Relaxed structures from a DFT study of SiMe3(OEt) adsorbed on Si0.5Ge0.5(100)-(2×1), with one H on each dimer atom

They can include metastable forms and reference structures, such as a clean host or a free molecule. Learned potentials proposed many of the starting structures, and made any amorphous part.

A slab (C5Ge28H38OSi29), relaxed in r2SCAN+rVV10 with the first 32 atoms held:
101
Lattice="11.0667 0 0 0 11.0667 0 0 0 35" pbc="T T F"
H 3.598 0.842 5.015
H 9.121 0.841 5.006
H 4.704 1.916 5.021
H 10.257 1.954 5.036
H 0.807 3.582 5.037
H 6.372 3.599 5.017
H 1.93 4.685 5.029
H 7.483 4.721 5.046
H 9.133 6.326 5.044
H 3.584 6.371 5
H 4.724 7.489 5.036
H 10.237 7.505 5.044
H 0.831 9.102 5.049
H 6.342 9.119 5.042
H 1.928 10.234 5.017
H 7.467 10.225 5.018
Ge 2.767 0 5.959
Ge 8.3 0 5.959
Si 0 2.767 5.959
Ge 5.533 2.767 5.959
Ge 2.767 5.533 5.959
Si 8.3 5.533 5.959
Si 0 8.3 5.959
Si 5.533 8.3 5.959
Si 1.383 1.383 7.343
Ge 6.917 1.383 7.343
Si 4.15 4.15 7.343
Ge 9.683 4.15 7.343
Si 1.383 6.917 7.343
Si 6.917 6.917 7.343
Ge 4.15 9.683 7.343
Ge 9.683 9.683 7.343
Si 2.724 2.808 8.674
Si 0.05 5.512 8.704
Ge 5.531 5.534 8.719
Ge 2.754 8.276 8.742
Si 8.259 8.303 8.688
Si 5.55 11.047 8.715
Ge 11.065 0.044 8.759
Ge 8.332 2.741 8.787
Ge 4.119 1.387 9.984
Ge 9.665 6.9 9.987
Si 1.369 4.128 10.137
Si 6.929 4.164 10.058
Si 1.396 9.699 10.054
Si 9.716 1.397 10.227
Ge 4.161 6.916 10.223
Ge 6.907 9.666 10.169
Si 2.769 11.057 11.35
Ge 5.532 2.779 11.368
Si 8.274 5.545 11.353
Ge 11.056 8.322 11.365
Si 0.038 2.762 11.577
Ge 2.729 5.491 11.623
Si 5.537 8.303 11.638
Ge 8.343 11.059 11.634
Si 1.459 1.283 12.818
Ge 9.629 4.237 12.838
Si 6.987 6.84 12.846
Si 4.082 9.774 12.827
Ge 6.831 1.438 12.928
Ge 1.289 6.988 12.937
Si 9.784 9.609 12.91
Ge 4.223 4.074 12.96
Si 5 0.45 14.101
Ge 3.261 2.163 14.144
Si 6.069 5.075 14.116
Si 10.514 6.046 14.122
Ge 8.8 7.784 14.115
Ge 2.275 8.883 14.125
Si 0.513 10.589 14.071
Ge 7.78 3.323 14.155
H 5.353 0.042 15.491
H 5.74 5.488 15.514
H 10.813 5.628 15.52
H 8.392 8.154 15.549
H 0.169 11.003 15.464
H 2.835 2.469 15.586
H 8.194 2.983 15.598
H 2.544 5.805 15.622
H 2.703 8.564 15.562
H 5.356 8.225 16.138
H 1.733 4.572 16.592
C 2.519 5.331 16.608
H 3.469 4.808 16.747
H 0.561 7.983 16.765
C 5.594 8.375 17.194
H 6.661 8.195 17.335
H 5.378 9.413 17.448
C 0.619 7.501 17.744
H 4.984 6.4 17.785
H 10.827 6.832 17.836
O 3.397 7.743 17.918
Si 2.221 6.581 17.965
C 4.779 7.443 18.062
H 0.523 8.28 18.504
H 5.061 7.56 19.116
C 2.255 5.699 19.611
H 1.478 4.932 19.662
H 3.214 5.201 19.777
H 2.093 6.395 20.437

A slab (C5Ge28H38OSi29), relaxed in r2SCAN+rVV10 with the first 32 atoms held:
101
Lattice="11.0667 0 0 0 11.0667 0 0 0 35" pbc="T T F"
H 3.598 0.842 5.015
H 9.121 0.841 5.006
H 4.704 1.916 5.021
H 10.257 1.954 5.036
H 0.807 3.582 5.037
H 6.372 3.599 5.017
H 1.93 4.685 5.029
H 7.483 4.721 5.046
H 9.133 6.326 5.044
H 3.584 6.371 5
H 4.724 7.489 5.036
H 10.237 7.505 5.044
H 0.831 9.102 5.049
H 6.342 9.119 5.042
H 1.928 10.234 5.017
H 7.467 10.225 5.018
Ge 2.767 0 5.959
Ge 8.3 0 5.959
Si 0 2.767 5.959
Ge 5.533 2.767 5.959
Ge 2.767 5.533 5.959
Si 8.3 5.533 5.959
Si 0 8.3 5.959
Si 5.533 8.3 5.959
Si 1.383 1.383 7.343
Ge 6.917 1.383 7.343
Si 4.15 4.15 7.343
Ge 9.683 4.15 7.343
Si 1.383 6.917 7.343
Si 6.917 6.917 7.343
Ge 4.15 9.683 7.343
Ge 9.683 9.683 7.343
Si 2.725 2.808 8.674
Si 0.051 5.513 8.702
Ge 5.532 5.534 8.721
Ge 2.753 8.278 8.743
Si 8.259 8.304 8.688
Si 5.549 11.047 8.714
Ge 11.064 0.044 8.761
Ge 8.332 2.741 8.787
Ge 4.119 1.386 9.983
Ge 9.668 6.902 9.984
Si 1.371 4.131 10.135
Si 6.931 4.162 10.06
Si 1.394 9.701 10.058
Si 9.715 1.399 10.229
Ge 4.16 6.918 10.224
Ge 6.905 9.666 10.168
Si 8.279 5.547 11.349
Ge 5.535 2.773 11.368
Ge 11.055 8.321 11.367
Si 2.768 11.06 11.352
Si 0.039 2.768 11.574
Ge 2.73 5.492 11.625
Si 5.536 8.305 11.639
Ge 8.338 11.057 11.633
Si 1.459 1.293 12.818
Ge 9.633 4.241 12.836
Si 6.989 6.837 12.839
Si 4.081 9.779 12.831
Ge 6.83 1.434 12.935
Ge 1.285 6.985 12.943
Si 9.777 9.607 12.909
Ge 4.231 4.075 12.956
Si 4.995 0.452 14.113
Ge 3.258 2.175 14.15
Ge 7.791 3.32 14.149
Si 6.081 5.07 14.111
Si 10.511 6.048 14.134
Ge 8.792 7.784 14.119
Ge 2.261 8.893 14.117
Si 0.503 10.6 14.062
H 5.342 0.022 15.5
H 5.761 5.465 15.509
H 10.821 5.635 15.532
H 8.364 8.153 15.548
H 0.163 11.011 15.458
H 2.826 2.507 15.588
H 8.22 2.983 15.586
H 2.663 8.593 15.567
H 3.035 5.704 15.698
H 5.267 7.668 16.414
H 5.448 2.818 16.492
C 2.629 5.791 16.71
H 1.857 6.564 16.691
H 2.132 4.848 16.951
C 4.917 7.732 17.448
H 4.3 8.629 17.534
C 5.614 2.698 17.565
H 5.391 1.664 17.832
H 6.668 2.895 17.769
Si 3.965 6.213 17.948
O 5.08 4.992 18.002
H 3.682 3.453 18.123
H 5.792 7.862 18.089
C 4.739 3.655 18.342
H 4.881 3.513 19.421
C 3.188 6.443 19.631
H 2.455 7.253 19.62
H 2.669 5.539 19.959
H 3.942 6.685 20.383

A slab (C5Ge28H38OSi29), relaxed in r2SCAN+rVV10 with the first 32 atoms held:
101
Lattice="11.0667 0 0 0 11.0667 0 0 0 35" pbc="T T F"
H 3.598 0.842 5.015
H 9.121 0.841 5.006
H 4.704 1.916 5.021
H 10.257 1.954 5.036
H 0.807 3.582 5.037
H 6.372 3.599 5.017
H 1.93 4.685 5.029
H 7.483 4.721 5.046
H 9.133 6.326 5.044
H 3.584 6.371 5
H 4.724 7.489 5.036
H 10.237 7.505 5.044
H 0.831 9.102 5.049
H 6.342 9.119 5.042
H 1.928 10.234 5.017
H 7.467 10.225 5.018
Ge 2.767 0 5.959
Ge 8.3 0 5.959
Si 0 2.767 5.959
Ge 5.533 2.767 5.959
Ge 2.767 5.533 5.959
Si 8.3 5.533 5.959
Si 0 8.3 5.959
Si 5.533 8.3 5.959
Si 1.383 1.383 7.343
Ge 6.917 1.383 7.343
Si 4.15 4.15 7.343
Ge 9.683 4.15 7.343
Si 1.383 6.917 7.343
Si 6.917 6.917 7.343
Ge 4.15 9.683 7.343
Ge 9.683 9.683 7.343
Si 2.725 2.806 8.676
Si 0.052 5.512 8.702
Ge 5.531 5.535 8.72
Ge 2.753 8.277 8.741
Si 8.258 8.304 8.689
Si 5.549 11.048 8.715
Ge 11.065 0.044 8.761
Ge 8.331 2.741 8.786
Ge 4.117 1.382 9.988
Ge 9.669 6.901 9.983
Si 1.368 4.128 10.136
Si 6.93 4.164 10.057
Si 1.397 9.7 10.057
Si 9.715 1.398 10.227
Ge 4.161 6.92 10.222
Ge 6.905 9.668 10.169
Si 8.282 5.544 11.346
Ge 5.531 2.779 11.366
Ge 11.056 8.322 11.364
Si 2.771 11.051 11.36
Si 0.036 2.762 11.577
Ge 2.727 5.494 11.617
Si 5.534 8.31 11.64
Ge 8.341 11.06 11.635
Si 1.457 1.283 12.818
Ge 9.629 4.236 12.841
Si 6.992 6.842 12.827
Ge 6.828 1.442 12.929
Ge 1.288 6.987 12.935
Si 9.783 9.61 12.91
Si 4.08 9.772 12.851
Ge 4.223 4.081 12.953
Si 4.996 0.465 14.109
Ge 3.254 2.175 14.14
Si 6.072 5.087 14.098
Si 10.514 6.048 14.123
Ge 8.798 7.781 14.107
Ge 2.266 8.87 14.141
Si 0.512 10.589 14.073
Ge 7.775 3.329 14.155
H 5.35 0.082 15.506
H 5.739 5.526 15.478
H 10.816 5.647 15.525
H 8.385 8.138 15.543
H 0.162 11.008 15.463
H 2.818 2.487 15.579
H 8.181 2.993 15.601
H 2.659 8.522 15.584
H 5.676 8.434 15.873
H 2.294 5.025 16.062
H 4.975 3.554 16.712
C 5.705 8.601 16.953
C 2.137 5.07 17.143
H 6.636 9.115 17.198
H 4.866 9.247 17.217
H 1.477 5.917 17.345
O 4.382 6.66 17.322
H 1.619 4.157 17.444
H 6.45 6.635 17.42
C 5.602 7.283 17.685
C 4.888 3.823 17.767
Si 3.761 5.294 18.017
H 5.895 4.014 18.145
H 4.5 2.949 18.298
H 5.639 7.446 18.77
C 3.521 5.566 19.85
H 2.917 6.457 20.04
H 3.01 4.714 20.305
H 4.473 5.688 20.372

A slab (C5Ge28H38OSi29), relaxed in r2SCAN+rVV10 with the first 32 atoms held:
101
Lattice="11.0667 0 0 0 11.0667 0 0 0 35" pbc="T T F"
H 3.598 0.842 5.015
H 9.121 0.841 5.006
H 4.704 1.916 5.021
H 10.257 1.954 5.036
H 0.807 3.582 5.037
H 6.372 3.599 5.017
H 1.93 4.685 5.029
H 7.483 4.721 5.046
H 9.133 6.326 5.044
H 3.584 6.371 5
H 4.724 7.489 5.036
H 10.237 7.505 5.044
H 0.831 9.102 5.049
H 6.342 9.119 5.042
H 1.928 10.234 5.017
H 7.467 10.225 5.018
Ge 2.767 0 5.959
Ge 8.3 0 5.959
Si 0 2.767 5.959
Ge 5.533 2.767 5.959
Ge 2.767 5.533 5.959
Si 8.3 5.533 5.959
Si 0 8.3 5.959
Si 5.533 8.3 5.959
Si 1.383 1.383 7.343
Ge 6.917 1.383 7.343
Si 4.15 4.15 7.343
Ge 9.683 4.15 7.343
Si 1.383 6.917 7.343
Si 6.917 6.917 7.343
Ge 4.15 9.683 7.343
Ge 9.683 9.683 7.343
Si 2.723 2.807 8.675
Si 0.05 5.511 8.702
Ge 5.534 5.534 8.721
Ge 2.754 8.279 8.742
Si 8.259 8.302 8.689
Si 5.548 11.047 8.714
Ge 11.064 0.045 8.761
Ge 8.334 2.74 8.786
Ge 4.115 1.383 9.985
Ge 9.666 6.896 9.985
Si 1.364 4.126 10.137
Si 6.936 4.163 10.059
Si 1.396 9.701 10.058
Si 9.716 1.399 10.231
Ge 4.162 6.92 10.221
Ge 6.906 9.667 10.167
Ge 5.536 2.775 11.358
Si 8.283 5.541 11.36
Ge 11.055 8.318 11.36
Si 2.766 11.059 11.359
Si 0.035 2.763 11.588
Ge 2.728 5.491 11.612
Si 5.538 8.308 11.639
Ge 8.339 11.059 11.634
Si 1.459 1.288 12.832
Si 6.989 6.84 12.839
Si 4.083 9.777 12.836
Ge 6.825 1.438 12.928
Ge 4.224 4.075 12.937
Ge 9.63 4.234 12.864
Ge 1.288 6.982 12.931
Si 9.78 9.603 12.902
Si 4.992 0.459 14.11
Ge 3.263 2.185 14.146
Si 6.059 5.081 14.102
Si 10.522 6.052 14.139
Ge 8.797 7.784 14.118
Ge 2.268 8.876 14.119
Si 0.507 10.579 14.063
Ge 7.762 3.326 14.158
H 5.345 0.045 15.501
H 5.727 5.498 15.495
H 10.859 5.667 15.542
H 8.372 8.158 15.547
H 0.152 10.955 15.46
H 2.863 2.559 15.576
H 8.137 2.987 15.606
H 2.668 8.556 15.568
H 0.156 2.507 15.806
H 2.487 5.16 15.966
H 10.055 1.687 16.846
C 10.807 2.48 16.818
H 2.402 0.498 16.886
H 10.283 3.425 16.986
C 2.772 5.48 16.971
H 2.609 6.557 17.048
H 3.835 5.278 17.105
C 1.942 0.572 17.873
O 2.243 3.351 17.945
H 0.894 4.938 17.866
C 1.965 4.744 18.016
H 1.251 10.799 17.983
Si 1.068 2.198 18.104
H 2.733 0.456 18.618
H 2.222 5.104 19.02
C 0.292 2.294 19.8
H 10.579 1.538 19.92
H 10.895 3.269 19.972
H 1.036 2.135 20.584

The free adsorbate (C5H14OSi), relaxed in r2SCAN+rVV10:
21
C5H14OSi
Si -0.832 -0.286 0.059
C -0.735 -0.943 1.805
H -1.562 -1.627 2.01
H 0.191 -1.495 1.983
H -0.786 -0.132 2.535
C -0.68 -1.707 -1.144
H 0.244 -2.271 -0.994
H -0.691 -1.354 -2.178
H -1.509 -2.409 -1.024
C -2.412 0.653 -0.212
H -2.485 1.497 0.477
H -2.462 1.048 -1.228
H -3.285 0.016 -0.055
C 2.569 1.74 -0.37
C 1.752 0.491 -0.133
O 0.372 0.816 -0.205
H 2.344 2.159 -1.351
H 2.339 2.493 0.385
H 3.636 1.514 -0.324
H 1.998 -0.269 -0.887
H 1.99 0.066 0.851
